Relaxed structures from a DFT study of one Ir atom on free-standing monolayer 1H-NbS2 with one S vacancy in the upper face

They can include metastable forms and reference structures, such as a clean host or a free molecule. Learned potentials proposed many of the starting structures, and made any amorphous part.

A slab (IrNb16S31, net moment 2 μB), relaxed in rev-vdW-DF2:
48
Lattice="13.3287 0 0 -6.6643 11.543 0 0 0 17" pbc="T T F"
Ir -0.003 1.716 6.711
S 1.863 3.05 6.779
S 11.455 3.042 6.784
S -0.001 5.85 6.96
S -3.228 11.527 6.979
S 3.217 11.529 6.982
S 6.663 0.013 7.115
S 5.058 2.893 7.095
S 8.264 2.896 7.095
S 3.368 5.819 7.087
S 6.663 5.767 7.078
S 9.956 5.819 7.084
S 4.997 8.603 7.09
S 8.332 8.603 7.089
S -1.679 8.678 7.065
S 1.674 8.681 7.068
S 6.657 11.365 7.802
Nb -0.004 3.961 8.439
Nb 1.937 1.133 8.463
Nb 11.385 1.128 8.469
Nb 3.37 3.863 8.609
Nb 9.962 3.863 8.608
Nb -1.644 6.724 8.606
Nb 1.644 6.727 8.608
Nb -3.329 9.629 8.631
Nb -0.006 9.594 8.639
Nb 3.336 9.629 8.628
Nb 4.985 0.974 8.662
Nb 8.336 0.98 8.664
Nb 6.658 3.908 8.68
Nb 5.035 6.699 8.684
Nb 8.292 6.699 8.683
Nb 6.671 9.284 8.751
S -1.63 2.9 10.071
S 1.624 2.901 10.068
S -0.002 5.715 10.145
S 4.98 2.897 10.213
S 8.344 2.901 10.213
S -3.313 5.761 10.187
S 3.308 5.764 10.187
S -1.678 8.647 10.19
S 1.673 8.654 10.187
S -3.403 11.528 10.177
S -0.003 11.538 10.212
S 3.391 11.526 10.178
S 6.664 5.761 10.289
S -4.932 8.628 10.289
S 4.932 8.632 10.285

A slab (IrNb16S31, net moment 2 μB), relaxed in rev-vdW-DF2:
48
Lattice="13.3287 0 0 -6.6643 11.543 0 0 0 17" pbc="T T F"
S -0.971 3.265 6.138
S 1.84 2.687 7.22
S 3.374 5.745 7.348
S -0.048 5.982 7.267
S 10.165 0.002 7.4
S 5.075 2.822 7.41
Nb 10.825 2.354 7.503
S 6.702 5.735 7.5
S 5.021 8.65 7.531
S -1.692 8.694 7.498
S 1.714 8.676 7.451
S -3.349 11.473 7.474
S 0.111 11.541 7.495
S 8.465 2.871 7.622
S 8.244 8.68 7.577
S 9.985 5.657 7.658
Nb 0.109 3.854 8.421
Nb 1.631 0.871 8.936
Nb 3.334 3.805 8.877
Nb 1.705 6.687 8.91
Nb 5.044 0.912 9.006
Nb 4.966 6.63 9.003
Nb -1.691 6.771 9.025
Nb 0.047 9.604 9.041
Nb 8.405 0.825 9.14
Nb 6.628 3.78 9.05
Nb 8.286 6.713 9.128
Nb -3.371 9.588 9.109
Nb 3.343 9.593 9.079
Ir 11.706 0.436 9.182
Nb 6.58 9.599 9.188
Nb 9.641 3.98 9.595
S 11.709 2.783 9.749
S 1.545 2.867 10.307
S -0.002 5.569 10.328
S 4.91 2.843 10.539
S 3.28 5.663 10.51
S 3.275 0.049 10.567
S 6.618 5.709 10.62
S 1.669 8.526 10.569
S -1.625 8.654 10.619
S -0.007 11.493 10.625
S 4.965 8.52 10.651
S 8.282 8.632 10.695
S -6.573 11.502 10.673
S -3.279 5.952 10.819
S 3.341 11.399 10.757
S 8.141 2.725 10.862

A slab (IrNb16S31, net moment 2 μB), relaxed in rev-vdW-DF2:
48
Lattice="13.3287 0 0 -6.6643 11.543 0 0 0 17" pbc="T T F"
S -1.142 2.994 6.24
S 1.856 2.909 6.92
S 3.122 11.47 6.86
S 3.413 5.819 7.142
S -0.037 5.923 7.101
S 5.114 8.725 7.147
S -3.271 11.407 7.077
S 5.147 2.886 7.167
S 1.653 8.649 7.157
S 0.008 11.536 7.21
S 6.757 5.745 7.343
S -1.701 8.605 7.252
S 8.341 8.551 7.36
S 8.639 2.89 7.57
S 10.027 5.591 7.607
Ir 5.326 11.112 7.639
Nb 10.914 1.945 7.748
Nb 0.125 3.898 8.358
Nb 1.877 1.036 8.5
Nb 3.397 3.856 8.638
Nb 4.967 0.974 8.716
Nb 1.718 6.731 8.706
Nb 3.26 9.6 8.699
Nb 5 6.686 8.8
Nb -3.339 9.591 8.829
Nb -0.008 9.586 8.764
Nb 8.194 0.813 8.924
Nb 6.668 3.805 8.882
Nb -1.633 6.774 8.886
Nb 8.305 6.655 9.008
Nb 6.646 9.26 9.031
S 13.289 0.021 9.445
Nb 9.64 4.025 9.622
S -1.603 2.862 9.797
S 1.629 2.887 10.065
S 9.989 0.042 10.188
S 0.061 5.627 10.202
S 3.247 0.06 10.266
S 4.916 2.853 10.314
S 3.312 5.704 10.28
S 1.681 8.633 10.307
S 4.869 8.566 10.444
S -1.625 8.693 10.402
S -0.151 11.485 10.385
S 6.58 5.717 10.462
S -4.901 8.658 10.542
S 8.076 2.701 10.731
S -3.235 6.007 10.76

A slab (IrNb16S31, net moment 2 μB), relaxed in rev-vdW-DF2:
48
Lattice="13.3287 0 0 -6.6643 11.543 0 0 0 17" pbc="T T F"
S -1.627 3.129 6.789
S 4.827 8.536 6.817
S -4.759 8.571 6.777
S 3.142 11.472 6.823
S 8.244 2.884 6.977
S 6.62 5.705 6.963
S -3.276 5.805 6.957
S 0.053 5.82 7.022
S -1.599 8.681 7.03
S 3.302 0.027 7.083
S 6.611 0.018 7.102
S 1.676 2.856 7.083
S 4.94 2.853 7.11
S 3.314 5.725 7.092
S 1.647 8.654 7.058
S 6.641 11.529 7.281
Nb 11.323 1.212 8.107
Nb 6.711 9.186 8.083
Nb 9.927 3.873 8.48
Nb 8.317 6.658 8.477
Nb 3.352 9.638 8.541
Nb 8.328 1.011 8.579
Nb 0.017 3.909 8.561
Nb 6.655 3.866 8.606
Nb 5.036 6.702 8.571
Nb -1.617 6.753 8.582
Nb 1.668 6.753 8.65
Nb -3.27 9.606 8.559
Nb 1.677 0.974 8.706
Nb 4.968 0.952 8.694
Nb 3.316 3.842 8.69
Nb 0.019 9.618 8.656
Ir 6.051 11.169 9.51
S 11.624 2.861 9.969
S 8.282 8.635 9.964
S 10.171 0.037 10.072
S 8.347 2.905 10.129
S -3.334 5.773 10.073
S 6.688 5.79 10.135
S 5.117 8.793 10.061
S 6.713 0.018 10.193
S 1.564 2.874 10.216
S 4.997 2.889 10.223
S -0.006 5.77 10.184
S 3.367 5.817 10.191
S -1.68 8.653 10.181
S 1.753 8.709 10.179
S -3.406 11.462 10.22

A slab (IrNb16S31, net moment 2 μB), relaxed in rev-vdW-DF2:
48
Lattice="13.3287 0 0 -6.6643 11.543 0 0 0 17" pbc="T T F"
S 4.987 2.899 6.949
S -1.712 2.998 6.883
S 1.65 3.008 6.873
S 6.635 5.754 6.949
S -4.936 8.593 6.875
S 4.874 8.59 6.876
S -3.256 11.498 6.872
S 3.199 11.505 6.882
S 8.275 2.904 6.954
S -0.034 5.796 6.975
S 3.279 5.789 6.994
S 9.984 5.785 6.999
S -1.678 8.65 6.979
S 1.616 8.653 6.975
S -0.029 11.525 6.998
S 13.297 0.004 7.275
Nb 1.881 1.106 8.33
Nb 6.635 9.343 8.336
Nb 11.398 1.1 8.354
Nb 4.992 1.004 8.529
Nb 8.286 1.011 8.532
Nb 9.919 3.84 8.532
Nb -0.027 3.87 8.513
Nb 3.354 3.854 8.527
Nb 6.619 3.86 8.542
Nb 4.992 6.69 8.528
Nb 8.279 6.697 8.53
Nb -3.341 9.61 8.513
Nb 3.286 9.61 8.513
Nb -1.662 6.751 8.568
Nb 1.604 6.755 8.565
Nb -0.026 9.585 8.568
Ir 6.656 11.538 9.625
S 1.63 2.875 10.048
S 4.977 8.673 10.05
S 3.282 0.005 10.052
S 6.632 0.002 10.093
S 9.98 0 10.056
S 4.972 2.891 10.114
S 8.287 2.897 10.115
S 11.642 2.879 10.056
S -0.032 5.744 10.128
S 3.295 5.779 10.092
S 6.634 5.77 10.115
S 9.966 5.776 10.093
S -1.726 8.678 10.126
S 1.662 8.677 10.128
S 8.29 8.676 10.053

A slab (IrNb16S31, net moment 2 μB), relaxed in rev-vdW-DF2:
48
Lattice="13.3287 0 0 -6.6643 11.543 0 0 0 17" pbc="T T F"
S 0.127 0.732 6.473
S 3.781 11.278 6.827
S 3.311 0.008 6.977
S 6.733 0.038 7.04
S 1.776 3.047 7.007
S -1.744 3.123 6.95
S -1.729 8.719 7.047
S 8.348 2.849 7.106
S 5.022 2.86 7.106
S -0.02 5.876 7.065
S 9.868 5.877 7.101
S 4.796 8.315 7.091
S 1.634 8.635 7.051
S 3.371 5.747 7.161
S 6.649 5.724 7.191
S 8.032 8.864 7.224
Ir 5.978 10.288 7.249
Nb 1.558 1.032 8.409
Nb 11.826 1.205 8.365
Nb 0.016 3.903 8.537
Nb 4.982 0.926 8.602
Nb 8.432 0.895 8.607
Nb 9.967 3.909 8.643
Nb -1.753 6.777 8.614
Nb 3.31 9.523 8.605
Nb -0.002 9.646 8.582
Nb -3.373 9.662 8.614
Nb 3.382 3.833 8.702
Nb 6.67 3.819 8.708
Nb 1.683 6.738 8.664
Nb 5.03 6.589 8.85
Nb 8.226 6.739 8.775
Nb 6.583 9.099 9.34
S 10.282 0.012 9.996
S 3.168 0.038 10.1
S 6.726 0.026 10.143
S 1.601 2.797 10.098
S -1.63 2.862 10.102
S 5.007 2.772 10.232
S 8.394 2.78 10.189
S -3.335 5.785 10.243
S -0.058 5.781 10.151
S -1.664 8.717 10.157
S 1.611 8.695 10.186
S 3.234 5.682 10.307
S 6.705 5.638 10.375
S 4.696 8.493 10.527
S -4.781 8.683 10.494

A slab (IrNb16S31, net moment 2 μB), relaxed in rev-vdW-DF2:
48
Lattice="13.3287 0 0 -6.6643 11.543 0 0 0 17" pbc="T T F"
S -4.761 8.583 6.596
S 4.755 8.587 6.59
S 6.662 0.102 6.727
S 1.689 2.909 6.657
S 5.053 2.944 6.731
S 8.277 2.941 6.73
S 11.626 2.906 6.656
S 3.322 5.744 6.69
S 10.005 5.742 6.692
S -0.001 5.783 6.708
S -1.667 8.716 6.726
S 1.663 8.717 6.725
S -3.282 11.53 6.706
S 3.277 11.528 6.71
S 6.663 5.865 6.772
S -0.005 0.028 7.237
Ir 6.663 9.327 7.626
Nb 1.889 1.06 8.247
Nb -0.009 3.819 8.234
Nb 0 9.703 8.249
Nb 4.989 1.041 8.305
Nb 8.336 1.039 8.307
Nb 11.439 1.064 8.25
Nb 3.347 3.819 8.271
Nb 9.974 3.827 8.276
Nb 6.669 3.954 8.306
Nb -1.69 6.771 8.254
Nb 1.688 6.77 8.253
Nb 4.856 6.802 8.271
Nb 8.467 6.796 8.276
Nb -3.366 9.572 8.359
Nb 3.367 9.572 8.36
S 6.662 0.06 9.847
S -1.648 2.888 9.843
S 1.637 2.889 9.838
S -3.305 5.74 9.83
S 3.304 5.74 9.826
S 0.001 5.768 9.782
S -1.563 8.685 9.82
S 1.56 8.684 9.82
S 3.333 0.022 9.887
S 9.992 0.02 9.889
S 5.021 2.955 9.861
S 8.306 2.953 9.868
S 6.659 6.034 9.938
Nb 6.664 8.485 9.86
S -4.419 8.536 10.41
S 4.415 8.533 10.406

A slab (IrNb16S31, net moment 2 μB), relaxed in rev-vdW-DF2:
48
Lattice="13.3287 0 0 -6.6643 11.543 0 0 0 17" pbc="T T F"
S 1.632 2.867 6.804
S 4.994 2.886 6.784
S 8.304 2.893 6.791
S 11.664 2.864 6.829
S -0.015 5.758 6.782
S 3.34 5.801 6.826
S 6.656 5.781 6.839
S 9.967 5.79 6.841
S -1.72 8.662 6.794
S 1.7 8.673 6.795
S -3.358 11.494 6.816
S -0.011 11.541 6.793
S 3.324 11.513 6.833
S 5.086 8.736 7.003
S 8.227 8.714 7.018
Ir 6.6 11.032 7.425
Nb 4.99 0.983 8.342
Nb -0.012 9.588 8.325
Nb 1.794 1.038 8.413
Nb 8.305 0.997 8.353
Nb 3.346 3.842 8.353
Nb 9.947 3.833 8.377
Nb -0.007 3.863 8.379
Nb 6.644 3.861 8.371
Nb -1.645 6.735 8.36
Nb 1.636 6.737 8.352
Nb 5.016 6.674 8.444
Nb -3.304 9.604 8.429
Nb 3.301 9.613 8.426
Nb 11.473 1.061 8.469
Nb 8.299 6.668 8.455
Nb 6.661 9.128 9.031
S 13.312 0 9.697
S 4.983 2.869 9.928
S 8.298 2.877 9.945
S -3.301 5.74 9.944
S 3.281 5.737 9.929
S -0.007 5.772 9.937
S -1.623 8.648 9.941
S 1.608 8.65 9.933
S -0.02 11.533 9.887
S 1.667 2.93 9.961
S -1.684 2.955 9.989
S 6.647 5.705 10.017
S -3.306 11.542 9.973
S 3.25 11.538 9.998
S -4.745 8.535 10.218
S 4.732 8.531 10.211

A slab (IrNb16S31, net moment 2 μB), relaxed in rev-vdW-DF2:
48
Lattice="13.3287 0 0 -6.6643 11.543 0 0 0 17" pbc="T T F"
S -4.949 8.652 6.948
S -6.659 11.54 6.874
S -3.303 11.503 6.948
S -1.644 2.908 6.965
S 1.662 2.92 6.959
S 5.006 2.87 6.964
S 8.348 2.875 6.981
S -3.313 5.774 6.972
S 0.014 5.79 6.964
S 3.332 5.772 6.974
S 6.682 5.773 6.963
S -1.633 8.638 6.971
S 1.657 8.636 6.965
S 4.967 8.644 6.959
S 0.007 11.525 6.973
S 3.324 11.512 6.965
Nb 1.708 0.972 8.478
Nb 5.022 0.961 8.531
Nb 8.32 0.957 8.538
Nb 11.66 0.963 8.508
Nb 0.005 3.882 8.526
Nb 3.381 3.852 8.533
Nb 6.657 3.853 8.541
Nb 9.995 3.86 8.538
Nb 5.019 6.689 8.533
Nb 8.343 6.713 8.531
Nb -3.286 9.593 8.521
Nb 3.305 9.598 8.526
Nb 6.677 9.578 8.477
Nb -1.639 6.719 8.551
Nb 1.669 6.731 8.551
Nb 0.025 9.602 8.551
Ir -6.637 11.527 10.029
S -1.645 2.885 10.088
S 1.663 2.88 10.074
S 5.005 2.869 10.108
S 8.346 2.877 10.099
S -3.324 5.773 10.109
S 0.013 5.769 10.126
S 3.339 5.768 10.106
S 6.682 5.774 10.108
S 1.675 8.648 10.126
S -4.982 8.667 10.082
S -1.656 8.651 10.115
S 5.002 8.663 10.073
S -3.332 11.524 10.082
S 0.003 11.535 10.109
S 3.343 11.524 10.089

A slab (IrNb16S31, net moment 2 μB), relaxed in rev-vdW-DF2:
48
Lattice="13.3287 0 0 -6.6643 11.543 0 0 0 17" pbc="T T F"
Ir 5.199 10.701 6.711
S 9.776 0.109 6.783
S 4.969 8.417 6.776
S -1.693 3.003 6.982
S -4.913 8.586 6.977
S 1.616 8.63 6.959
S 3.398 0.037 7.09
S 6.623 0.022 7.083
S 1.731 2.925 7.091
S 5.021 2.9 7.077
S 8.308 2.949 7.094
S 3.327 5.728 7.087
S 6.707 5.728 7.094
S -3.325 5.777 7.115
S 0.002 5.763 7.067
S -1.672 8.669 7.064
S 0.172 0.109 7.804
Nb 3.251 9.576 8.436
Nb 11.398 1.129 8.468
Nb 6.67 9.31 8.459
Nb 8.319 0.996 8.606
Nb 0.012 3.851 8.628
Nb 5.024 6.704 8.607
Nb -1.628 6.761 8.639
Nb 1.679 6.767 8.607
Nb -3.32 9.623 8.63
Nb 0.038 9.616 8.605
Nb 5.029 1.023 8.683
Nb 3.399 3.846 8.684
Nb 6.629 3.834 8.679
Nb 10.003 3.845 8.663
Nb 8.332 6.749 8.661
Nb 1.98 1.136 8.753
S 1.734 8.698 10.143
S 4.983 8.698 10.067
S 3.357 11.515 10.07
S 6.703 0 10.186
S -1.604 2.854 10.177
S 8.343 2.877 10.212
S -3.311 5.787 10.211
S 0.025 5.777 10.187
S 3.346 5.809 10.186
S 6.664 5.793 10.212
S -5.003 8.738 10.175
S -1.645 8.683 10.189
S 5.027 2.903 10.288
S 1.674 2.969 10.286
S -3.253 11.511 10.289

A slab (IrNb16S31, net moment 2 μB), relaxed in rev-vdW-DF2:
48
Lattice="13.3287 0 0 -6.6643 11.543 0 0 0 17" pbc="T T F"
S -1.061 3.088 6.186
S 1.881 2.82 7.016
S 3.162 11.499 6.959
S 5.129 2.876 7.238
S 3.411 5.81 7.237
S -0.057 5.939 7.155
S 1.621 8.615 7.216
S -3.287 11.402 7.234
S -1.74 8.609 7.339
S -0.012 11.525 7.255
S 6.725 5.789 7.443
S 5.139 8.894 7.392
S 8.589 2.934 7.527
Nb 10.892 2.094 7.639
S 8.277 8.633 7.562
S 9.983 5.664 7.656
Nb 0.13 3.874 8.341
Ir 5.132 11.234 8.27
Nb 1.861 1.007 8.676
Nb 3.399 3.829 8.722
Nb 5.004 0.96 8.818
Nb 1.7 6.71 8.785
Nb 3.169 9.47 8.835
Nb -0.026 9.569 8.83
Nb 8.209 0.851 8.867
Nb 6.654 3.788 8.935
Nb 4.976 6.7 8.914
Nb -1.633 6.77 8.963
Nb -3.306 9.59 8.981
Nb 8.288 6.689 9.119
Nb 6.647 9.292 9.343
Nb 9.645 4.023 9.601
S -1.618 2.895 9.738
S 0.062 0.027 9.928
S 10.225 0.034 10.055
S 1.608 2.903 10.151
S 0.049 5.579 10.245
S 3.308 0.061 10.409
S 4.926 2.859 10.403
S 3.289 5.67 10.365
S 1.614 8.575 10.433
S -0.034 11.471 10.419
S 6.575 5.69 10.545
S -1.596 8.666 10.508
S 4.826 8.498 10.624
S 8.108 2.675 10.718
S -4.846 8.633 10.731
S -3.235 5.965 10.814

A slab (IrNb16S31, net moment 2 μB), relaxed in rev-vdW-DF2:
48
Lattice="13.3287 0 0 -6.6643 11.543 0 0 0 17" pbc="T T F"
S 0.17 0.7 6.508
S 9.778 0.009 6.639
S 11.504 3.06 6.689
S 1.811 3.027 6.814
S -0.012 5.849 6.837
S 4.877 8.476 6.834
S 1.622 8.666 6.84
S 6.585 0.057 6.875
S 8.241 2.924 6.934
S -1.721 8.682 6.918
S -3.302 11.495 6.854
S 5.027 2.896 6.975
S 3.42 5.782 6.959
S 9.887 5.858 6.951
S 6.683 5.784 7.054
S 8.212 8.72 7.24
Ir 6.178 10.272 7.335
Nb 11.511 0.963 7.974
Nb 1.753 1.014 8.284
Nb -0.03 3.847 8.287
Nb 3.341 9.659 8.313
Nb 8.299 0.935 8.417
Nb 9.937 3.894 8.434
Nb -1.698 6.722 8.447
Nb 1.704 6.736 8.42
Nb -0.002 9.667 8.409
Nb 4.937 0.96 8.492
Nb 3.372 3.865 8.527
Nb 6.646 3.876 8.585
Nb 5.049 6.706 8.638
Nb -3.276 9.625 8.583
Nb 8.279 6.689 8.695
Nb 6.798 9.118 9.371
S 10.146 0.057 9.827
S 11.727 2.714 9.77
S 1.577 2.811 9.909
S 0.014 5.707 9.927
S 1.692 8.712 9.923
S 3.219 0.021 10.046
S 6.663 0.017 10.013
S 8.367 2.824 10.025
S -1.543 8.628 10.033
S 4.977 2.841 10.098
S -3.245 5.681 10.1
S 3.265 5.76 10.085
S 6.652 5.711 10.242
S 4.729 8.618 10.285
S -4.586 8.568 10.492

A slab (IrNb16S31, net moment 2 μB), relaxed in rev-vdW-DF2:
48
Lattice="13.3287 0 0 -6.6643 11.543 0 0 0 17" pbc="T T F"
S -0.007 0.289 6.65
S -4.832 8.532 6.943
S 9.983 0.005 7.023
S 1.709 2.933 6.969
S 11.606 2.935 6.967
S 3.358 5.747 7.04
S 9.954 5.749 7.043
S -0.012 5.828 7.026
S 4.819 8.527 6.967
S -3.335 11.54 7.029
S 6.66 0.05 7.086
S 4.999 2.849 7.121
S 8.312 2.856 7.126
S 6.661 5.766 7.11
S -1.652 8.68 7.057
S 1.637 8.672 7.057
Ir 6.659 9.744 7.548
Nb 1.546 0.967 8.446
Nb 11.767 0.97 8.441
Nb -0.003 3.841 8.507
Nb 3.324 3.876 8.634
Nb 10.001 3.872 8.633
Nb -1.723 6.725 8.594
Nb 1.701 6.717 8.594
Nb -3.359 9.606 8.6
Nb 3.335 9.626 8.597
Nb -0.002 9.656 8.625
Nb 4.972 0.911 8.67
Nb 8.339 0.902 8.672
Nb 6.654 3.839 8.692
Nb 4.978 6.708 8.658
Nb 8.342 6.737 8.656
Nb 6.657 10.057 9.838
S -1.608 2.795 10.078
S 1.6 2.794 10.079
S -0.011 5.755 10.11
S 4.952 2.85 10.21
S 8.359 2.855 10.206
S 3.31 5.748 10.215
S 9.998 5.75 10.211
S 6.661 5.793 10.222
S -1.678 8.664 10.156
S 1.664 8.656 10.155
S -3.578 11.533 10.153
S -0.006 11.54 10.234
S 3.567 11.537 10.154
S 4.864 8.603 10.332
S -4.88 8.603 10.35

A slab (IrNb16S31, net moment 2 μB), relaxed in rev-vdW-DF2:
48
Lattice="13.3287 0 0 -6.6643 11.543 0 0 0 17" pbc="T T F"
S 6.665 0.055 6.663
S 1.651 2.812 6.702
S 11.681 2.813 6.696
S 5.032 2.942 6.689
S 8.289 2.948 6.693
S -0.007 5.763 6.725
S 3.381 5.823 6.722
S 9.945 5.818 6.726
S -5.036 8.729 6.719
S -1.729 8.704 6.691
S 1.719 8.702 6.695
S 5.032 8.731 6.726
S -3.37 11.523 6.703
S 3.364 11.52 6.7
S 6.664 5.884 6.803
Ir 6.67 10.092 7.761
Nb 4.98 1.01 8.225
Nb 8.349 1.01 8.225
Nb 3.344 3.849 8.236
Nb 9.989 3.839 8.236
Nb -0.008 9.649 8.185
Nb 1.696 0.922 8.281
Nb 11.617 0.936 8.279
Nb 0.004 3.787 8.27
Nb 6.656 3.906 8.299
Nb -1.701 6.772 8.255
Nb 1.696 6.765 8.252
Nb -3.394 9.606 8.321
Nb 3.389 9.608 8.319
Nb 5.001 6.792 8.381
Nb 8.326 6.803 8.381
S 3.33 0.037 9.847
S 6.665 0.031 9.758
S 9.991 0.033 9.848
S 1.684 2.859 9.825
S 4.993 2.897 9.82
S 8.328 2.902 9.816
S 11.647 2.86 9.829
S -3.292 5.711 9.825
S 3.287 5.714 9.83
S -0.006 5.767 9.785
S -1.597 8.706 9.798
S 1.59 8.702 9.79
Nb 6.661 8.99 9.835
S 6.654 11.528 9.811
S 6.664 5.848 9.966
S -4.476 8.457 10.337
S 4.47 8.455 10.334

A slab (Nb16S31), relaxed in rev-vdW-DF2:
47
Lattice="13.3287 0 0 -6.6643 11.543 0 0 0 17" pbc="T T F"
S 3.347 0.042 6.889
S 9.908 0.044 6.901
S 4.98 2.942 6.931
S 8.264 2.942 6.933
S 1.656 2.97 6.891
S 11.595 2.97 6.901
S -0.036 5.799 6.942
S 6.623 5.788 6.929
S 4.934 8.65 6.89
S -1.713 8.702 6.942
S 1.64 8.703 6.943
S 8.318 8.653 6.89
S 6.626 0.046 6.986
S 3.298 5.81 6.986
S 9.953 5.811 6.986
S 13.287 0.043 7.517
Nb 1.858 1.127 8.453
Nb 4.946 1.058 8.517
Nb 8.312 1.06 8.521
Nb 11.398 1.135 8.473
Nb 3.33 3.846 8.521
Nb 9.916 3.844 8.521
Nb -0.033 3.868 8.492
Nb 6.622 3.894 8.521
Nb -1.676 6.781 8.516
Nb 1.61 6.783 8.518
Nb 5.016 6.762 8.521
Nb 8.236 6.759 8.516
Nb 6.63 9.398 8.451
Nb -0.031 9.632 8.516
Nb -3.377 9.665 8.49
Nb 3.314 9.667 8.492
S 3.283 0.028 10.079
S 6.624 0.04 10.051
S 9.964 0.027 10.086
S -1.691 2.93 10.086
S 1.611 2.916 10.082
S 4.972 2.935 10.109
S 8.271 2.938 10.108
S -0.038 5.785 10.078
S 3.293 5.813 10.054
S 6.625 5.798 10.111
S 9.957 5.816 10.05
S -5.032 8.716 10.077
S -1.725 8.71 10.075
S 1.651 8.71 10.077
S 4.96 8.716 10.082
